Relaxed surfaces of SbAs3Zn6 (Ia-3)

Miller indices refer to the conventional cell with roughly a = 11.8 Å. A slab's termination, or an adsorbate's site, needn't be the most stable one. Unless it was free, the lattice is the bulk crystal's, which may come from another functional.

A (110) slab (24 As, 8 Sb and 48 Zn atoms), relaxed in r2SCAN+rVV10 with the first 40 atoms held:
80
Lattice="10.3394 0 0 -3.4465 9.748 0 0 0 29.5364" pbc="T T F"
Zn 2.526 0.103 11.361
Zn -0.638 2.454 11.427
Zn 2.303 7.149 11.605
As 5.116 7.349 11.606
Sb 5.17 0 11.671
As 1.777 2.399 11.736
Zn 4.59 2.599 11.736
Sb -1.723 4.874 11.671
Zn 7.531 7.294 11.915
Zn 4.367 9.645 11.981
Zn 7.531 3.452 13.645
Zn 4.59 6.068 13.608
Zn 2.303 3.793 13.674
As -1.67 8.492 13.716
As 8.669 1.294 13.781
As 5.116 3.693 13.847
As 1.777 6.168 13.781
Zn 0.745 0.94 13.918
Zn -0.638 5.873 13.889
Zn 0.745 8.787 13.954
Zn 7.638 0.021 15.582
Zn 4.367 2.22 15.648
As 8.563 4.912 15.827
Zn -2.526 7.631 15.826
Sb 1.723 2.437 15.892
Sb 5.17 7.311 15.892
Zn 2.526 6.991 15.957
As 1.777 9.71 15.957
Zn -0.92 2.654 16.136
Zn 6.148 4.853 16.202
Zn -0.745 5.835 17.829
As 8.669 1.181 17.937
Zn 2.702 3.934 17.866
Zn 0.638 8.749 17.895
As 5.116 3.58 18.002
As -1.777 8.454 18.002
Zn 1.144 1.081 18.11
Zn 6.255 1.422 18.139
As 1.67 6.13 18.068
Zn 5.749 8.554 18.175
Sb 1.678 2.582 6.978
Sb 5.043 7.379 6.981
As 5.224 0.118 7.166
As 8.617 4.69 7.418
Zn 0.763 4.914 7.538
Zn 6.338 5.343 7.808
Zn 4.049 2.17 8.039
Zn -0.705 2.508 8.016
Zn 2.677 7.696 8.004
Zn -0.131 9.165 8.317
Zn 6.261 8.892 8.664
Zn 6.201 0.763 9.31
Zn -0.946 6.146 9.414
As 1.646 6.074 9.542
Zn 4.463 6.214 9.528
Zn 2.179 3.588 9.576
Zn 7.613 3.568 9.553
As 5.118 3.725 9.57
As -1.905 8.427 9.611
As 8.595 1.098 9.685
Zn 9.338 2.3 20.009
As 1.727 2.617 19.985
Zn 5.791 4.632 20.105
Sb 8.519 4.912 20.115
As 5.054 7.217 20.144
Sb 4.956 0.039 20.193
Zn 2.466 7.014 20.173
Zn -2.084 7.582 20.269
Zn 4.012 9.544 20.732
Zn 0.668 4.605 20.94
Zn 3.915 2.284 20.986
Zn 0.912 1.001 21.583
Zn 0.407 7.987 21.822
Zn 7.388 3.146 21.852
Zn 6.184 8.415 21.906
Zn 4 5.687 21.976
As 8.812 1.177 22.234
As 5.14 3.669 22.47
As 1.703 6.086 22.481
As -1.842 8.658 22.497

A (332) slab (60 As, 20 Sb and 120 Zn atoms), relaxed in r2SCAN+rVV10 with the first 80 atoms held:
200
Lattice="16.8841 0 0 0 19.7984 0 0 0 27.9272" pbc="T T F"
Zn 14.637 19.054 11.745
As 10.487 4.527 11.753
As 2.176 4.472 11.871
As 6.332 4.583 11.851
As 14.774 4.583 11.851
Zn 2.284 9.216 11.972
Zn 10.416 9.688 11.997
Zn 6.224 9.272 12.071
Zn 10.445 19.262 12.114
Zn 6.505 19.374 12.094
Zn 0.066 5.641 12.199
Zn 16.64 15.693 12.231
Sb 4.221 0.9 12.448
As 8.507 0.928 12.389
Sb 12.663 0.9 12.448
Zn 12.598 5.524 12.446
Zn 3.977 6.053 12.353
As 16.819 0.872 12.507
Zn 4.465 15.546 12.544
Zn 12.729 16.074 12.45
Zn 8.686 5.905 12.666
Zn 8.377 15.957 12.698
Zn 1.937 2.225 12.803
Zn 14.881 2.336 12.783
Zn 2.218 12.327 12.826
Zn 14.91 11.91 12.899
Zn 6.159 12.383 12.925
As 2.111 17.015 13.045
As 10.553 17.015 13.045
As 6.266 17.126 13.026
As 14.839 17.071 13.144
Zn 10.689 2.545 13.151
Zn 12.973 8.55 13.602
Zn 0.31 18.54 13.645
Sb 0 13.499 13.721
Sb 8.442 13.499 13.721
As 12.728 13.527 13.662
Zn 16.574 8.458 13.797
As 4.156 13.471 13.78
Zn 3.911 18.448 13.84
Zn 6.195 4.655 14.291
As 2.045 9.927 14.298
As 10.618 9.871 14.416
As 6.332 9.983 14.397
As 14.774 9.983 14.397
Zn 10.726 14.615 14.517
Zn 1.974 15.088 14.542
Zn 14.947 4.975 14.639
Zn 14.666 14.671 14.616
Zn 2.003 4.863 14.659
Zn 8.508 11.041 14.744
Zn 8.198 1.294 14.776
As 0.065 6.327 14.935
Zn 12.419 11.452 14.898
Zn 4.287 1.675 14.996
Sb 4.221 6.299 14.994
Sb 12.663 6.299 14.994
Zn 4.155 10.924 14.992
Zn 12.907 1.147 15.089
As 8.377 6.272 15.053
Zn 16.819 1.558 15.243
Zn 0.244 11.305 15.211
Zn 10.38 7.624 15.348
Zn 6.439 7.736 15.328
Zn 6.468 17.31 15.445
Zn 10.66 17.726 15.371
Zn 14.601 17.782 15.47
As 2.111 2.616 15.591
As 10.553 2.616 15.591
As 14.708 2.728 15.571
As 6.397 2.672 15.689
Zn 2.247 7.944 15.696
Zn 4.531 13.949 16.148
Zn 8.752 4.141 16.191
As 4.286 18.926 16.207
Zn 8.132 13.857 16.342
Sb 0 18.898 16.266
Sb 8.442 18.898 16.266
As 12.598 18.871 16.325
Zn 12.353 4.049 16.385
Zn 12.59 5.087 7.738
As 6.136 6.363 7.661
As 10.469 6.188 7.838
As 14.684 6.275 7.842
Zn 4.406 4.736 7.915
As 2.267 6.104 7.934
Sb 0.199 2.607 8.013
Zn 8.268 5.154 8
Zn 16.805 5.227 7.996
Sb 8.679 2.606 8.351
As 12.78 2.689 8.365
Zn 2.354 1.312 8.558
Zn 6.47 1.309 8.562
As 4.402 2.476 8.57
Zn 14.853 1.542 8.849
Zn 4.271 7.384 8.789
As 1.919 18.775 8.992
Zn 16.657 17.539 9.253
As 6.236 18.798 9.325
As 10.471 18.985 9.255
As 14.765 18.969 9.294
Zn 2.027 4.039 9.446
Zn 10.722 4.125 9.375
Zn 14.446 4.25 9.465
Zn 12.646 17.877 9.478
Sb 4.278 15.465 9.637
As 8.534 15.236 9.725
Sb 12.557 15.296 9.717
Zn 8.358 0.182 9.93
Zn 11.77 1.157 9.924
Zn 10.684 7.251 9.936
Zn 14.503 7.367 9.924
As 0.096 15.278 9.85
Zn 2.169 14.05 9.952
Zn 14.866 14.175 9.988
Zn 0.271 0.489 10.132
Zn 6.605 6.232 10.062
Zn 6.385 14.063 10.073
Zn 1.854 6.854 10.205
Zn 4.033 19.299 10.174
As 10.603 11.59 10.27
Zn 4.199 10.68 10.375
Zn 6.706 16.708 10.449
Zn 10.263 16.823 10.443
Zn 12.776 10.433 10.547
Zn 8.399 10.577 10.475
Zn 16.819 10.722 10.486
As 2.086 11.709 10.451
As 6.32 11.72 10.542
As 14.714 11.803 10.478
Zn 2.427 16.999 10.672
Zn 4.895 2.913 10.909
Zn 8.243 3.042 11
Sb 8.357 8.024 11.071
As 4.254 8.178 11.074
Sb 16.714 8.173 11.143
As 12.585 8.102 11.192
Zn 9.261 13.475 11.202
Zn 12.055 13.331 11.361
Zn 14.385 9.83 16.757
As 6.327 15.375 16.84
As 2.237 15.186 16.931
As 10.506 15.341 16.855
Zn 6.531 10.275 17.007
As 14.75 15.435 16.979
Zn 2.282 0.21 17.056
Zn 10.496 0.689 17.101
Zn 10.348 10.24 17.056
Zn 6.215 0.303 17.201
Zn 16.563 6.697 17.286
Zn 12.733 7.607 17.288
Zn 14.819 13.07 17.436
Zn 0.109 16.424 17.425
As 8.442 11.695 17.486
Zn 2.026 12.783 17.531
Zn 10.542 12.999 17.455
Zn 4.989 6.323 17.555
Zn 8.486 7.052 17.555
As 16.791 11.715 17.59
Zn 4.038 16.869 17.603
Sb 12.698 11.621 17.694
Sb 4.389 11.804 17.723
Zn 6.17 3.773 17.799
Zn 2.269 3.415 17.853
Zn 8.756 16.743 17.873
Zn 14.89 2.725 17.957
As 2.077 8.159 18.135
Zn 4.189 9.271 18.077
Zn 12.512 15.898 18.07
As 6.395 8.143 18.238
Zn 0.058 9.434 18.208
As 10.591 8.138 18.272
As 14.858 8.102 18.495
Zn 10.608 5.699 18.617
Zn 13.085 18.957 18.722
As 12.6 4.399 18.801
Zn 14.595 5.664 18.786
Zn 2.113 5.891 18.775
Zn 16.147 19.059 18.778
Sb 8.284 4.665 19.03
As 4.157 4.564 19.081
Zn 6.299 16.228 19.068
Zn 8.579 2.132 19.34
Zn 2.039 15.919 19.268
Zn 14.825 16.56 19.34
As 2.177 1.006 19.392
Sb 16.861 4.611 19.41
As 10.547 0.803 19.537
As 6.389 1.088 19.506
Zn 0.047 2.045 19.518
Zn 4.271 2.14 19.531
Zn 12.533 2.089 19.457
As 14.73 0.987 19.755
Zn 10.305 18.235 19.852
Zn 2.296 18.531 20.015
As 0.123 17.169 20.14
Zn 6.857 18.684 20.109
As 8.341 16.852 20.325
Sb 4.155 16.778 20.48
Sb 12.575 16.988 20.466

A (100) slab (24 As, 8 Sb and 48 Zn atoms), relaxed in r2SCAN+rVV10 with the first 28 atoms held:
80
Lattice="11.9389 0 0 0 11.9389 0 0 0 25.8735" pbc="T T F"
As 0.092 0 11.322
As 6.062 0 11.322
Sb 2.985 2.985 11.322
Sb 8.954 2.985 11.322
As 5.877 5.969 11.322
As 11.847 5.969 11.322
Sb 2.985 8.954 11.322
Sb 8.954 8.954 11.322
Zn 10.396 1.197 12.671
Zn 1.543 4.772 12.671
Zn 7.512 7.167 12.671
Zn 4.427 10.742 12.671
Zn 7.167 1.635 12.764
Zn 4.772 4.334 12.764
Zn 10.742 7.605 12.764
Zn 1.197 10.303 12.764
Zn 1.635 1.543 13.109
Zn 10.303 4.427 13.109
Zn 4.334 7.512 13.109
Zn 7.605 10.396 13.109
As 0 2.985 14.214
As 5.969 8.954 14.214
As 8.954 0.092 14.307
As 2.985 5.877 14.307
As 8.954 6.062 14.307
As 2.985 11.847 14.307
As 5.969 2.985 14.399
As 0 8.954 14.399
As 3.036 0.105 8.227
As 0 2.985 8.207
As 5.969 2.985 8.219
As 8.903 5.864 8.227
As 2.933 6.075 8.227
As 0 8.954 8.219
As 5.969 8.954 8.207
As 9.006 11.834 8.227
Zn 7.531 1.508 9.316
Zn 4.408 4.461 9.316
Zn 10.377 7.478 9.316
Zn 1.562 10.43 9.316
Zn 10.36 1.572 9.427
Zn 1.579 4.398 9.427
Zn 7.548 7.541 9.427
Zn 4.391 10.367 9.427
Zn 1.341 1.361 9.554
Zn 4.627 1.389 9.644
Zn 7.312 4.58 9.644
Zn 10.598 4.608 9.554
Zn 4.628 7.33 9.554
Zn 1.343 7.358 9.644
Zn 10.596 10.55 9.644
Zn 7.311 10.578 9.554
Zn 4.492 1.487 15.717
Zn 7.447 4.482 15.717
Zn 1.477 7.457 15.717
Zn 10.462 10.452 15.717
Zn 7.544 1.557 15.913
Zn 4.395 4.413 15.913
Zn 10.364 7.526 15.913
Zn 1.574 10.382 15.913
Zn 10.678 1.713 15.974
Zn 1.261 4.257 15.974
Zn 7.23 7.682 15.974
Zn 4.708 10.226 15.974
Zn 1.9 1.057 16.373
Zn 10.038 4.912 16.373
Zn 4.069 7.026 16.373
Zn 7.87 10.882 16.373
As 5.895 0.035 17.233
As 6.044 5.935 17.233
As 0.074 6.004 17.233
As 11.865 11.904 17.233
Sb 2.936 3.009 17.653
Sb 9.003 2.961 17.653
Sb 8.906 8.93 17.653
Sb 3.033 8.978 17.653
Zn 5.316 2.012 18.527
Zn 6.623 3.958 18.527
Zn 0.654 7.981 18.527
Zn 11.285 9.927 18.527
